Relaxed crystal structures

CdSnBr4 (C2/m), relaxed in r2SCAN+rVV10:
{"group": "C2/m", "cell": {"a": 14.435, "b": 4.108, "c": 7.283, "beta": 119.31}, "sites": [["Cd", "2a", 0, 0, 0], ["Sn", "2d", 0, 0.5, 0.5], ["Br", "4i", 0.1295, 0, 0.8174], ["Br", "4i", 0.3745, 0, 0.7269]]}

CdMoTeO6 (P-421m), relaxed in r2SCAN+rVV10:
{"group": "P-42_1m", "cell": {"a": 5.261, "c": 8.991}, "sites": [["Cd", "2a", 0, 0, 0], ["Mo", "2c", 0, 0.5, 0.3155], ["Te", "2c", 0, 0.5, 0.7383], ["O", "4e", 0.1821, 0.6821, 0.4321], ["O", "4e", 0.2823, 0.7823, 0.7869], ["O", "4e", 0.306, 0.806, 0.1258]]}

CdSb2O6 (P-31m), relaxed in r2SCAN+rVV10:
{"group": "P-31m", "cell": {"a": 5.253, "c": 4.778}, "sites": [["Cd", "1a", 0, 0, 0], ["Sb", "2d", "1/3", "2/3", 0.5], ["O", "6k", 0.3657, 0, 0.2743]]}

MgSb2O6 (P-31m), relaxed in r2SCAN+rVV10:
{"group": "P-31m", "cell": {"a": 5.166, "c": 4.493}, "sites": [["Mg", "1a", 0, 0, 0], ["Sb", "2d", "1/3", "2/3", 0.5], ["O", "6k", 0.3504, 0, 0.263]]}

Ca2Nb2O7 (Fd-3m), relaxed in r2SCAN+rVV10:
{"group": "Fd-3m", "origin": 2, "cell": {"a": 10.407}, "sites": [["Ca", "16c", 0, 0, 0], ["Nb", "16d", 0.5, 0.5, 0.5], ["O", "8a", 0.125, 0.125, 0.125], ["O", "48f", 0.4319, 0.125, 0.125]]}

Cd3(BO3)2 (P-1), relaxed in r2SCAN+rVV10:
{"group": "P-1", "cell": {"a": 6.116, "b": 6.12, "c": 7.422, "alpha": 76.61, "beta": 80.88, "gamma": 82.54}, "sites": [["Cd", "2i", 0.1264, 0.2393, 0.4984], ["Cd", "2i", 0.2295, 0.0641, 0.0586], ["Cd", "2i", 0.3666, 0.5578, 0.7945], ["B", "2i", 0.1205, 0.5642, 0.1391], ["B", "2i", 0.4116, 0.8318, 0.3727], ["O", "2i", 0.0386, 0.4708, 0.7057], ["O", "2i", 0.1085, 0.7549, 0.9957], ["O", "2i", 0.191, 0.9252, 0.3813], ["O", "2i", 0.2951, 0.4014, 0.1174], ["O", "2i", 0.4765, 0.1725, 0.8039], ["O", "2i", 0.4884, 0.2563, 0.4718]]}
